Relaxed structures: Mo(110) on MgF2(100) (rutile structure)

The metal film is strained to fit the substrate, and the learned potential PET-MAD placed it. DFT then relaxed the substrate's upper half and the film's two nearest planes, with the rest of the film rigid.

The substrate's slab alone (32 F and 16 Mg atoms), relaxed in r2SCAN+rVV10:
48
Lattice="-4.6043 3.0382 0 -4.6043 -9.1146 0 0 0 28.5229" pbc="T T F"
F -7.582 -6.079 5.5
F -7.582 -3.041 5.5
F -2.977 -3.041 5.5
F -2.977 -0.003 5.5
Mg -6.971 -4.56 6.459
Mg -2.367 -4.56 6.459
Mg -2.367 -1.522 6.459
Mg -2.367 1.516 6.459
F -5.902 -6.078 7.314
F -5.902 -3.04 7.314
F -5.902 -0.002 7.314
F -1.298 -0.002 7.314
F -8.266 -4.559 7.907
F -3.661 -4.559 7.907
F -3.661 -1.52 7.907
F -3.661 1.518 7.907
Mg -4.603 -6.077 8.783
Mg -4.603 -3.039 8.783
Mg -4.603 -0.001 8.783
Mg -4.603 3.037 8.783
F -5.513 -7.596 9.692
F -5.513 -4.557 9.692
F -5.513 -1.519 9.692
F -0.908 -1.519 9.692
F -7.831 -6.077 10.214
F -3.224 -6.078 10.211
F -3.223 -3.039 10.209
F -3.226 0.001 10.211
Mg -6.898 -7.596 11.103
Mg -6.897 -4.557 11.104
Mg -6.897 -1.52 11.101
Mg -2.293 -1.52 11.1
F -5.942 -6.076 11.959
F -5.943 -3.038 11.964
F -5.942 -0.002 11.96
F -1.337 -0.001 11.954
F -8.175 -4.557 12.597
F -3.576 -4.558 12.586
F -3.576 -1.521 12.583
F -3.567 1.518 12.599
Mg -4.661 -6.077 13.418
Mg -4.655 -3.038 13.42
Mg -4.658 -0.002 13.418
Mg -0.061 -0.001 13.416
F -5.325 -7.596 14.353
F -5.29 -4.558 14.372
F -5.276 -1.519 14.378
F -5.327 1.521 14.354

The substrate's slab alone (32 F and 16 Mg atoms), relaxed in r2SCAN+rVV10:
48
Lattice="-4.6043 3.0382 0 -4.6043 -9.1146 0 0 0 28.5229" pbc="T T F"
F -7.582 -6.079 5.5
F -7.582 -3.041 5.5
F -2.977 -3.041 5.5
F -2.977 -0.003 5.5
Mg -6.971 -4.56 6.459
Mg -2.367 -4.56 6.459
Mg -2.367 -1.522 6.459
Mg -2.367 1.516 6.459
F -5.902 -6.078 7.314
F -5.902 -3.04 7.314
F -5.902 -0.002 7.314
F -1.298 -0.002 7.314
F -8.266 -4.559 7.907
F -3.661 -4.559 7.907
F -3.661 -1.52 7.907
F -3.661 1.518 7.907
Mg -4.603 -6.077 8.783
Mg -4.603 -3.039 8.783
Mg -4.603 -0.001 8.783
Mg -4.603 3.037 8.783
F -5.513 -7.596 9.692
F -5.513 -4.557 9.692
F -5.513 -1.519 9.692
F -0.908 -1.519 9.692
F -7.815 -6.076 10.178
F -3.211 -6.076 10.178
F -3.211 -3.038 10.178
F -3.211 0 10.178
Mg -6.905 -4.558 11.086
Mg -6.905 -1.52 11.086
Mg -2.301 -1.52 11.086
Mg -2.301 1.518 11.086
F -5.964 -6.078 11.963
F -5.964 -3.04 11.963
F -5.964 -0.001 11.963
F -1.36 -0.001 11.963
F -8.205 -4.56 12.555
F -3.601 -4.56 12.555
F -3.601 -1.522 12.555
F -3.601 1.517 12.555
Mg -4.669 -6.08 13.409
Mg -4.669 -3.042 13.409
Mg -4.669 -0.004 13.409
Mg -0.064 -0.004 13.409
F -5.275 -7.599 14.371
F -5.275 -4.561 14.371
F -5.275 -1.523 14.371
F -5.275 1.515 14.371

The strained film alone (32 Mo atoms), relaxed in r2SCAN+rVV10:
32
Lattice="-4.6043 3.0382 0 -4.6043 -9.1146 0 0 0 28.5229" pbc="T T F"
Mo -5.289 -5.935 16.466
Mo -7.591 -4.415 16.466
Mo -4.713 -3.276 16.466
Mo -1.836 -2.137 16.466
Mo -7.015 -1.757 16.466
Mo -4.138 -0.618 16.466
Mo -1.26 0.522 16.466
Mo -3.562 2.041 16.466
Mo -4.426 -8.024 18.586
Mo -6.728 -6.505 18.586
Mo -3.851 -5.366 18.587
Mo -6.153 -3.846 18.587
Mo -3.275 -2.707 18.586
Mo -5.577 -1.188 18.586
Mo -2.7 -0.049 18.586
Mo -5.002 1.47 18.587
Mo -5.288 -5.935 20.806
Mo -7.59 -4.415 20.806
Mo -4.712 -3.276 20.806
Mo -1.835 -2.137 20.806
Mo -7.015 -1.757 20.806
Mo -4.137 -0.618 20.806
Mo -1.259 0.522 20.806
Mo -3.561 2.041 20.806
Mo -4.425 -8.023 23.029
Mo -6.727 -6.504 23.029
Mo -3.849 -5.365 23.029
Mo -6.151 -3.846 23.029
Mo -3.274 -2.707 23.029
Mo -5.576 -1.187 23.029
Mo -2.698 -0.048 23.029
Mo -5 1.471 23.029
